Relaxed structures from a DFT study of Cl at the coincidence interface of Mo(110) with Ti-terminated TiN(111)

They can include metastable forms and reference structures, such as a clean host or a free molecule. Learned potentials proposed many of the starting structures, and made any amorphous part.

A slab (ClMo84N39Ti52, net moment 8.1 μB), relaxed in r2SCAN with the first 40 atoms held:
176
Lattice="7.2762 2.5725 0 -1.819 12.8626 0 0 0 33.65" pbc="T T F"
N 1.835 0.884 12.577
N 0.319 3.456 12.578
N 3.259 3.461 12.578
N 6.189 3.461 12.577
N 1.681 6.017 12.583
N 4.643 6.024 12.578
N 0.082 8.575 12.595
N 3.031 8.578 12.595
N 5.992 8.583 12.59
N -1.424 11.161 12.583
N 1.496 11.155 12.588
N 4.421 11.15 12.592
N 2.935 13.741 12.579
Ti 1.846 2.611 13.77
Ti 4.768 2.605 13.777
Ti 0.226 5.182 13.75
Ti 3.209 5.189 13.752
Ti 6.176 5.189 13.76
Ti 1.546 7.737 13.759
Ti 4.521 7.745 13.751
Ti -0.001 10.304 13.781
Ti 2.92 10.304 13.777
Ti 5.861 10.306 13.769
Ti -1.424 12.889 13.78
Ti 1.472 12.885 13.781
Ti 4.369 12.88 13.781
Mo 1.382 1.33 16.116
Mo 5.931 3.897 16.137
Mo -0.294 6.532 16.12
Mo 2.426 6.517 16.117
Mo 5.132 6.501 16.129
Mo -1.203 9.114 16.118
Mo 1.534 9.121 16.127
Mo 4.26 9.118 16.127
Mo 0.562 11.66 16.099
Mo 3.323 11.675 16.106
Mo 2.311 14.204 16.103
Mo 5.072 14.217 16.098
Mo 0.544 3.909 16.151
Mo 3.229 3.897 16.155
Ti 1.795 2.604 6.5
Ti 4.732 2.603 6.501
Ti 0.252 5.179 6.5
Ti 3.193 5.178 6.5
Ti 6.132 5.177 6.5
Ti 1.647 7.751 6.501
Ti 4.588 7.751 6.5
Ti 0.105 10.322 6.502
Ti 3.043 10.323 6.502
Ti 5.983 10.323 6.502
Ti -1.427 12.893 6.501
Ti 1.509 12.893 6.502
Ti 4.445 12.894 6.502
N 0.342 1.745 7.635
N 3.278 1.745 7.637
N 1.742 4.319 7.634
N 4.68 4.318 7.634
N 0.196 6.888 7.636
N 3.137 6.89 7.635
N 6.078 6.891 7.634
N 1.591 9.459 7.639
N 4.531 9.46 7.638
N 0.055 12.033 7.64
N 2.991 12.032 7.641
N 5.929 12.031 7.64
N 4.395 14.606 7.639
Ti 1.824 0.884 8.855
Ti 0.289 3.459 8.851
Ti 3.228 3.459 8.852
Ti 6.165 3.458 8.854
Ti 1.683 6.029 8.852
Ti 4.625 6.031 8.851
Ti 0.136 8.598 8.857
Ti 3.076 8.599 8.856
Ti 6.017 8.601 8.854
Ti -1.401 11.171 8.857
Ti 1.536 11.17 8.858
Ti 4.473 11.169 8.858
Ti 2.94 13.745 8.857
N 1.789 2.6 10.114
N 4.723 2.6 10.116
N 0.242 5.168 10.114
N 3.186 5.169 10.113
N 6.127 5.171 10.113
N 1.625 7.738 10.118
N 4.571 7.739 10.116
N 0.079 10.311 10.122
N 3.017 10.31 10.122
N 5.958 10.31 10.121
N -1.441 12.889 10.118
N 1.49 12.887 10.12
N 4.422 12.885 10.121
Ti 0.354 1.743 11.386
Ti 3.289 1.742 11.386
Ti 1.744 4.31 11.38
Ti 4.69 4.313 11.383
Ti 0.168 6.868 11.377
Ti 3.118 6.873 11.375
Ti 6.07 6.878 11.376
Ti 1.562 9.44 11.381
Ti 4.5 9.439 11.379
Ti 0.05 12.024 11.383
Ti 2.976 12.02 11.382
Ti 5.905 12.016 11.381
Ti 4.4 14.601 11.385
Mo -0.366 2.646 18.349
Mo 2.364 2.641 18.342
Mo 5.094 2.642 18.331
Mo 0.579 7.799 18.344
Mo -0.344 10.376 18.319
Mo 2.39 10.375 18.325
Mo 5.124 10.374 18.33
Mo -1.27 12.935 18.322
Mo 1.463 12.941 18.316
Mo 4.197 12.945 18.317
Mo 1.466 5.225 18.369
Mo 4.186 5.223 18.365
Mo 3.305 7.798 18.357
Mo 6.025 7.8 18.37
Mo 1.465 1.361 20.558
Mo 0.563 3.934 20.571
Mo 3.289 3.932 20.565
Mo 6.016 3.931 20.565
Mo -0.352 6.516 20.568
Mo 2.379 6.515 20.572
Mo 5.11 6.509 20.569
Mo -1.255 9.086 20.56
Mo 1.473 9.087 20.561
Mo 4.198 9.091 20.566
Mo 0.563 11.654 20.555
Mo 3.295 11.655 20.556
Mo 2.377 14.223 20.558
Mo 5.107 14.225 20.554
Mo 2.383 2.649 22.798
Mo -0.348 2.653 22.796
Mo 5.111 2.653 22.792
Mo 1.472 5.224 22.796
Mo 4.2 5.226 22.796
Mo 0.562 7.802 22.8
Mo 3.292 7.798 22.793
Mo 6.018 7.802 22.8
Mo -0.347 10.371 22.787
Mo 2.381 10.373 22.8
Mo 5.106 10.375 22.805
Mo -1.254 12.938 22.795
Mo 1.474 12.94 22.793
Mo 4.2 12.942 22.799
Mo 1.476 1.366 25.028
Mo 0.565 3.939 25.035
Mo 3.292 3.94 25.034
Mo 6.02 3.94 25.029
Mo -0.35 6.514 25.031
Mo 2.384 6.514 25.035
Mo 5.113 6.512 25.031
Mo 1.456 9.076 25.016
Mo 0.565 11.651 25.042
Mo 2.383 14.227 25.039
Mo 5.111 14.246 25.018
Mo -1.267 9.094 25.054
Mo 4.193 9.094 25.056
Mo 3.291 11.658 25.057
Mo 3.299 7.782 27.148
Mo 5.109 2.639 27.166
Mo -0.354 2.651 27.155
Mo 2.384 2.663 27.166
Mo 1.468 5.229 27.156
Mo 4.207 5.226 27.16
Mo 0.564 7.805 27.155
Mo 6.016 7.8 27.164
Mo 5.176 10.329 27.205
Mo -0.316 10.385 27.152
Mo 2.354 10.381 27.204
Mo -1.268 12.943 27.157
Mo 1.41 12.999 27.165
Mo 4.165 12.981 27.205
Cl 3.848 11.27 29.101

A slab (ClMo83N39Ti52, net moment 7.1 μB), relaxed in r2SCAN with the first 40 atoms held:
175
Lattice="7.2762 2.5725 0 -1.819 12.8626 0 0 0 33.65" pbc="T T F"
N 1.835 0.884 12.577
N 0.319 3.456 12.578
N 3.259 3.461 12.578
N 6.189 3.461 12.577
N 1.681 6.017 12.583
N 4.643 6.024 12.578
N 0.082 8.575 12.595
N 3.031 8.578 12.595
N 5.992 8.583 12.59
N -1.424 11.161 12.583
N 1.496 11.155 12.588
N 4.421 11.15 12.592
N 2.935 13.741 12.579
Ti 1.846 2.611 13.77
Ti 4.768 2.605 13.777
Ti 0.226 5.182 13.75
Ti 3.209 5.189 13.752
Ti 6.176 5.189 13.76
Ti 1.546 7.737 13.759
Ti 4.521 7.745 13.751
Ti -0.001 10.304 13.781
Ti 2.92 10.304 13.777
Ti 5.861 10.306 13.769
Ti -1.424 12.889 13.78
Ti 1.472 12.885 13.781
Ti 4.369 12.88 13.781
Mo 1.382 1.33 16.116
Mo 5.931 3.897 16.137
Mo -0.294 6.532 16.12
Mo 2.426 6.517 16.117
Mo 5.132 6.501 16.129
Mo -1.203 9.114 16.118
Mo 1.534 9.121 16.127
Mo 4.26 9.118 16.127
Mo 0.562 11.66 16.099
Mo 3.323 11.675 16.106
Mo 2.311 14.204 16.103
Mo 5.072 14.217 16.098
Mo 0.544 3.909 16.151
Mo 3.229 3.897 16.155
Cl 3.113 8.618 4.689
Ti 1.796 2.601 6.499
Ti 4.728 2.601 6.504
Ti 3.199 5.148 6.504
Ti 0.254 5.181 6.508
Ti 6.129 5.172 6.501
Ti 1.637 7.749 6.502
Ti 4.604 7.742 6.497
Ti 0.086 10.339 6.51
Ti 3.04 10.341 6.501
Ti 6.007 10.339 6.511
Ti -1.43 12.892 6.499
Ti 1.505 12.893 6.505
Ti 4.445 12.896 6.505
N 0.341 1.745 7.637
N 3.278 1.743 7.642
N 1.739 4.316 7.638
N 4.683 4.315 7.641
N 0.186 6.881 7.644
N 3.137 6.889 7.614
N 6.093 6.882 7.638
N 1.592 9.461 7.622
N 4.532 9.461 7.616
N 0.054 12.036 7.647
N 2.99 12.049 7.644
N 5.928 12.033 7.649
N 4.393 14.607 7.643
Ti 1.685 6.033 8.849
Ti 4.623 6.033 8.847
Ti 3.076 8.6 8.849
Ti 6.015 8.601 8.849
Ti 1.823 0.882 8.857
Ti 0.289 3.458 8.852
Ti 3.228 3.458 8.857
Ti 6.164 3.46 8.856
Ti 0.143 8.599 8.859
Ti -1.403 11.171 8.862
Ti 1.539 11.168 8.855
Ti 4.471 11.167 8.854
Ti 2.939 13.742 8.859
N 1.787 2.601 10.117
N 4.723 2.598 10.118
N 0.242 5.169 10.112
N 3.187 5.17 10.114
N 6.126 5.172 10.113
N 1.628 7.739 10.116
N 4.571 7.74 10.112
N 0.081 10.311 10.124
N 3.017 10.307 10.119
N 5.957 10.309 10.12
N -1.441 12.89 10.121
N 1.49 12.886 10.121
N 4.421 12.884 10.122
Ti 0.355 1.742 11.387
Ti 3.288 1.743 11.387
Ti 1.745 4.311 11.38
Ti 4.69 4.314 11.383
Ti 0.167 6.869 11.375
Ti 3.117 6.873 11.373
Ti 6.069 6.878 11.375
Ti 1.562 9.44 11.38
Ti 4.499 9.438 11.378
Ti 0.051 12.022 11.384
Ti 2.977 12.018 11.381
Ti 5.905 12.015 11.381
Ti 4.399 14.602 11.386
Mo 2.362 2.64 18.341
Mo 5.093 2.639 18.331
Mo 0.577 7.798 18.341
Mo -0.345 10.373 18.321
Mo 2.391 10.371 18.322
Mo 5.124 10.371 18.332
Mo -1.273 12.935 18.318
Mo 1.46 12.938 18.319
Mo 4.195 12.943 18.316
Mo -0.368 2.646 18.351
Mo 1.466 5.225 18.373
Mo 4.185 5.221 18.36
Mo 3.302 7.796 18.36
Mo 6.023 7.797 18.369
Mo 0.562 11.653 20.544
Mo 1.462 1.36 20.558
Mo 0.559 3.931 20.572
Mo 3.288 3.929 20.567
Mo 6.012 3.93 20.563
Mo -0.355 6.514 20.568
Mo 2.375 6.508 20.564
Mo 5.103 6.51 20.576
Mo -1.257 9.081 20.56
Mo 1.47 9.084 20.568
Mo 4.197 9.086 20.57
Mo 3.294 11.652 20.553
Mo 2.374 14.222 20.555
Mo 5.111 14.22 20.555
Mo -0.351 2.649 22.794
Mo 2.379 2.648 22.79
Mo 5.109 2.648 22.788
Mo 1.471 5.226 22.796
Mo 4.197 5.223 22.799
Mo 0.562 7.794 22.796
Mo 3.296 7.804 22.809
Mo 6.019 7.794 22.799
Mo -0.358 10.359 22.801
Mo 2.375 10.37 22.79
Mo 5.107 10.369 22.802
Mo -1.258 12.936 22.79
Mo 1.467 12.935 22.786
Mo 4.194 12.94 22.788
Mo 1.464 1.367 25.032
Mo 0.564 3.937 25.024
Mo 3.297 3.926 25.036
Mo 6.019 3.933 25.034
Mo -0.377 6.525 25.04
Mo 2.377 6.511 25.032
Mo 5.11 6.508 25.043
Mo -1.261 9.079 25.034
Mo 1.467 9.082 25.032
Mo 4.193 9.085 25.039
Mo 3.312 11.639 25.034
Mo 0.559 11.65 25.023
Mo 2.376 14.22 25.017
Mo 5.105 14.225 25.035
Mo 1.438 5.216 27.146
Mo 6.038 7.743 27.131
Mo 0.588 7.793 27.122
Mo 3.227 7.765 27.122
Mo -0.294 10.399 27.119
Mo 2.342 10.373 27.121
Mo 1.503 12.945 27.145
Mo 4.175 12.99 27.13
Mo 2.383 2.647 27.151
Mo 5.141 2.625 27.163
Mo -0.376 2.669 27.162
Mo 4.178 5.211 27.155
Mo -1.237 12.949 27.154
